Relaxed point defects in Zr2Se (Pnnm)

Each is one defect in a periodic cell, named by the atoms that it adds and removes. Nearby atoms may have rearranged, and its site needn't be the most stable one. Unless it was free, the lattice is the bulk crystal's, which may come from another functional.

One interstitial He atom (HeSe24Zr48), relaxed in r2SCAN with the lattice free:
73
Lattice="0 0 7.2822 12.7143 0.0274 0 0.0342 15.8227 -18.2055" pbc="T T T"
Zr 7.452 14.588 -16.386
Zr 1.882 15.437 -16.38
Se 2.358 13.433 -14.564
Zr 12.325 14.083 -14.564
Se 9.503 14.549 -14.564
Zr 4.831 14.637 -14.564
Zr 1.056 11.794 -12.744
Se 5.407 12.585 -12.743
Zr 10.22 12.614 -12.741
Zr 7.452 14.588 -12.743
Zr 1.882 15.437 -12.749
Zr 3.871 11.169 -10.923
Se 11.771 11.203 -10.923
Zr 7.407 11.967 -10.923
Se 2.359 13.44 -10.923
Zr 12.327 14.091 -10.923
Zr 4.83 14.645 -10.923
Se 9.504 14.555 -10.923
Zr 11.19 9.149 -9.104
Se 3.151 9.235 -9.099
Zr 5.976 9.698 -9.099
Se 8.716 10.332 -9.104
Zr 1.056 11.794 -9.103
Se 5.407 12.585 -9.103
Zr 10.22 12.614 -9.105
Zr 11.638 6.66 -7.282
Zr 4.475 7.579 -7.282
Zr 8.276 8.318 -7.282
Zr 1.109 9.173 -7.282
Zr 3.876 11.166 -7.282
Se 11.769 11.206 -7.282
Zr 7.408 11.97 -7.282
Zr 6.801 6.21 -5.465
Zr 1.557 6.689 -5.479
Se 9.595 6.676 -5.462
Zr 11.19 9.149 -5.46
Se 3.151 9.235 -5.465
Zr 5.976 9.698 -5.466
Se 8.716 10.332 -5.46
Se 4.056 5.588 -5.412
Zr 5.401 3.962 -3.641
Se 0.922 4.657 -3.641
Zr 8.922 4.728 -3.641
Zr 11.638 6.667 -3.641
Zr 4.483 7.607 -3.641
Zr 8.269 8.318 -3.641
Zr 1.109 9.17 -3.641
Zr 2.473 3.207 -1.969
Se 4.056 5.588 -1.87
Se 7.385 3.307 -1.828
Zr 11.69 4.02 -1.818
Zr 6.801 6.21 -1.817
Zr 1.557 6.689 -1.803
Se 9.595 6.676 -1.82
Se 3.168 1.24 0
Zr 7.89 1.24 0
Zr 0.388 1.748 0
Se 10.373 2.393 0
He 3.444 3.88 0
Zr 5.511 4.049 0
Se 0.935 4.629 0
Zr 8.941 4.718 0
Zr 10.807 0.376 1.823
Zr 5.25 1.364 1.798
Se 7.385 3.307 1.828
Zr 11.69 4.02 1.818
Zr 2.473 3.207 1.969
Se 3.209 1.19 3.641
Zr 7.879 1.232 3.641
Zr 0.369 1.726 3.641
Se 10.354 2.395 3.641
Zr 10.807 0.376 5.459
Zr 5.25 1.364 5.484
